Relaxed surfaces of CaGeAs (P4/nmm)

Miller indices refer to the conventional cell with roughly a = 4.1 Å, c = 8.6 Å. A slab's termination, or an adsorbate's site, needn't be the most stable one. Unless it was free, the lattice is the bulk crystal's, which may come from another functional.

A (110) slab (10 As, 10 Ca and 10 Ge atoms), relaxed in r2SCAN+rVV10:
30
Lattice="5.8462 0 0 0 8.4083 0 0 0 26.7124" pbc="T T F"
As 2.923 2.683 7.369
As 0 5.725 7.369
Ca 0 2.713 7.538
Ca 2.923 5.696 7.538
Ge 2.923 0.397 7.93
Ge 0 8.012 7.93
As 0 2.702 10.426
Ca 2.923 2.734 10.41
Ca 0 5.674 10.41
As 2.923 5.706 10.426
Ge 0 0.34 10.581
Ge 2.923 8.069 10.581
Ge 2.923 0.365 13.356
Ca 0 2.717 13.356
As 2.923 2.722 13.356
As 0 5.686 13.356
Ca 2.923 5.691 13.356
Ge 0 8.043 13.356
Ge 0 0.34 16.131
Ge 2.923 8.069 16.131
As 0 2.702 16.287
Ca 2.923 2.734 16.302
Ca 0 5.674 16.302
As 2.923 5.706 16.287
Ge 2.923 0.397 18.783
Ge 0 8.012 18.783
Ca 0 2.713 19.174
Ca 2.923 5.696 19.174
As 2.923 2.683 19.343
As 0 5.725 19.343

A (001) slab (4 As, 4 Ca and 4 Ge atoms), relaxed in r2SCAN+rVV10:
12
Lattice="4.1339 0 0 0 4.1339 0 0 0 28.8856" pbc="T T F"
As 1.033 1.033 7.439
Ca 3.1 3.1 7.701
Ge 1.033 1.033 9.811
Ge 3.1 3.1 10.651
Ca 1.033 1.033 12.883
As 3.1 3.1 12.992
As 1.033 1.033 15.893
Ca 3.1 3.1 16.003
Ge 1.033 1.033 18.235
Ge 3.1 3.1 19.074
Ca 1.033 1.033 21.184
As 3.1 3.1 21.447

A (111) slab (10 As, 10 Ca and 10 Ge atoms), relaxed in r2SCAN+rVV10:
30
Lattice="5.8462 0 0 2.9231 8.902 0 0 0 27.8561" pbc="T T F"
As 5.846 4.054 7.37
Ca 2.923 4.267 7.628
Ge 5.846 6.004 8.657
Ge 2.923 6.801 8.992
As 5.846 0.214 9.163
Ca 2.923 0.079 9.371
As 2.923 2.97 10.201
Ca 5.846 2.957 10.201
Ge 2.923 5.147 11.19
Ge 5.846 5.814 11.411
Ca 2.923 8.125 12.07
As 5.846 8.075 12.104
Ca 2.923 2.03 12.988
As 5.846 2.029 13.002
Ge 5.846 4.251 13.799
Ge 2.923 4.914 14.058
As 2.923 7.137 14.854
Ca 5.846 7.135 14.868
Ca 5.846 1.04 15.786
As 2.923 1.09 15.752
Ge 2.923 3.352 16.445
Ge 5.846 4.018 16.666
Ca 2.923 6.209 17.655
As 5.846 6.195 17.655
Ca 2.923 0.185 18.485
As 5.846 0.049 18.693
Ge 5.846 2.364 18.864
Ge 2.923 3.161 19.199
Ca 5.846 4.899 20.228
As 2.923 5.111 20.486

A (210) slab (12 As, 12 Ca and 12 Ge atoms), relaxed in r2SCAN+rVV10:
36
Lattice="8.4083 0 0 0 9.2437 0 0 0 25.188" pbc="T T F"
As 2.673 8.813 7.32
Ca 5.637 8.943 7.543
Ge 0.438 8.958 7.944
As 5.823 2.393 8.297
Ca 2.783 2.262 8.476
Ge 8.096 2.147 9.018
As 2.693 5.024 9.272
Ca 5.686 4.999 9.478
Ge 0.432 4.719 9.772
Ca 2.756 7.819 10.17
As 5.72 7.814 10.154
Ge 8.105 7.793 10.399
As 2.696 1.349 11.224
Ca 5.638 1.362 11.17
Ge 0.345 0.994 11.305
Ca 2.772 4.132 12.183
As 5.728 4.137 12.21
Ge 8.09 4.299 12.412
Ge 0.319 6.793 12.776
As 2.681 6.956 12.979
Ca 5.637 6.961 13.005
Ge 8.064 0.855 13.883
Ca 2.77 0.487 14.018
As 5.713 0.5 13.964
Ge 0.303 3.299 14.789
As 2.688 3.278 15.034
Ca 5.653 3.274 15.018
Ge 7.977 6.373 15.416
Ca 2.722 6.093 15.71
As 5.716 6.068 15.917
Ge 0.313 8.945 16.17
Ca 5.625 8.83 16.712
As 2.585 8.699 16.891
Ge 7.97 2.135 17.244
Ca 2.771 2.15 17.645
As 5.735 2.28 17.868

A (100) slab (16 As, 16 Ca and 16 Ge atoms), relaxed in r2SCAN+rVV10 with the first 18 atoms held:
48
Lattice="8.2678 0 0 0 8.4083 0 0 0 31.5556" pbc="T T F"
Ca 1.033 2.684 13.711
Ca 5.167 2.684 13.711
As 1.033 5.68 13.711
As 5.167 5.68 13.711
Ge 1.033 8.032 13.711
Ge 5.167 8.032 13.711
Ge 3.1 0.376 15.778
Ge 7.234 0.376 15.778
As 3.1 2.729 15.778
As 7.234 2.729 15.778
Ca 3.1 5.724 15.778
Ca 7.234 5.724 15.778
Ca 1.033 2.684 17.845
Ca 5.167 2.684 17.845
As 1.033 5.68 17.845
As 5.167 5.68 17.845
Ge 1.033 8.032 17.845
Ge 5.167 8.032 17.845
As 7.234 2.715 7.413
Ca 7.234 5.687 7.631
Ge 7.234 0.471 8.044
As 1.104 5.783 9.465
As 5.097 5.783 9.465
Ca 0.955 2.822 9.588
Ca 5.246 2.822 9.588
Ge 0.868 8.1 9.857
Ge 5.332 8.1 9.857
Ge 3.1 0.405 11.242
As 3.1 2.767 11.548
Ca 3.1 5.729 11.593
Ca 7.234 5.721 11.604
Ge 7.234 0.354 11.692
As 7.234 2.733 11.657
Ge 3.1 0.354 19.864
As 3.1 2.733 19.899
As 7.234 2.767 20.007
Ca 3.1 5.721 19.951
Ca 7.234 5.729 19.963
Ge 7.234 0.405 20.314
Ge 1.198 8.1 21.699
Ge 5.002 8.1 21.699
Ca 1.112 2.822 21.968
Ca 5.089 2.822 21.968
As 0.963 5.783 22.09
As 5.238 5.783 22.09
Ge 3.1 0.471 23.512
Ca 3.1 5.687 23.924
As 3.1 2.715 24.143

A (210) slab (24 As, 24 Ca and 24 Ge atoms), relaxed in r2SCAN+rVV10 with the first 30 atoms held:
72
Lattice="8.4083 0 0 0 18.4873 0 0 0 26.1124" pbc="T T F"
Ge 0.376 1.387 11.207
As 2.729 1.387 11.207
Ca 5.724 1.387 11.207
Ge 0.376 10.63 11.207
As 2.729 10.63 11.207
Ca 5.724 10.63 11.207
Ca 2.684 4.16 12.132
As 5.68 4.16 12.132
Ge 8.032 4.16 12.132
Ca 2.684 13.403 12.132
As 5.68 13.403 12.132
Ge 8.032 13.403 12.132
Ge 0.376 6.933 13.056
As 2.729 6.933 13.056
Ca 5.724 6.933 13.056
Ge 0.376 16.176 13.056
As 2.729 16.176 13.056
Ca 5.724 16.176 13.056
Ca 2.684 0.462 13.981
As 5.68 0.462 13.981
Ge 8.032 0.462 13.981
Ca 2.684 9.706 13.981
As 5.68 9.706 13.981
Ge 8.032 9.706 13.981
Ge 0.376 3.235 14.905
As 2.729 3.235 14.905
Ca 5.724 3.235 14.905
Ge 0.376 12.479 14.905
As 2.729 12.479 14.905
Ca 5.724 12.479 14.905
As 2.685 18.089 7.371
Ca 5.629 18.207 7.597
Ge 0.439 18.174 7.965
As 5.792 2.428 8.291
As 5.74 11.578 8.313
Ca 2.791 2.309 8.458
Ca 2.803 11.685 8.544
Ge 8.101 2.126 8.788
Ge 7.999 11.811 8.812
As 2.674 5.111 9.212
As 2.663 14.377 9.254
Ca 5.699 5.082 9.39
Ca 5.639 14.273 9.412
Ge 0.397 4.596 9.516
Ge 0.35 14.245 9.698
As 5.779 7.884 10.195
Ca 2.759 17.097 10.229
As 5.718 17.07 10.206
Ge 8.092 16.763 10.273
Ca 2.771 7.813 10.359
Ge 8.053 8.054 10.716
Ge 8.053 15.055 15.397
Ge 8.092 6.346 15.84
Ca 2.771 15.296 15.753
Ca 2.759 6.012 15.883
As 5.718 6.039 15.906
As 5.779 15.225 15.918
Ge 0.35 8.864 16.414
Ge 0.397 0.026 16.596
Ca 5.639 8.836 16.7
Ca 5.699 18.027 16.723
As 2.663 8.732 16.859
As 2.674 17.998 16.9
Ge 8.101 2.496 17.324
Ge 7.999 11.299 17.301
Ca 2.803 11.424 17.568
Ca 2.791 2.313 17.654
As 5.792 2.194 17.821
As 5.74 11.531 17.8
Ge 0.439 4.935 18.148
Ca 5.629 4.902 18.515
As 2.685 5.02 18.741
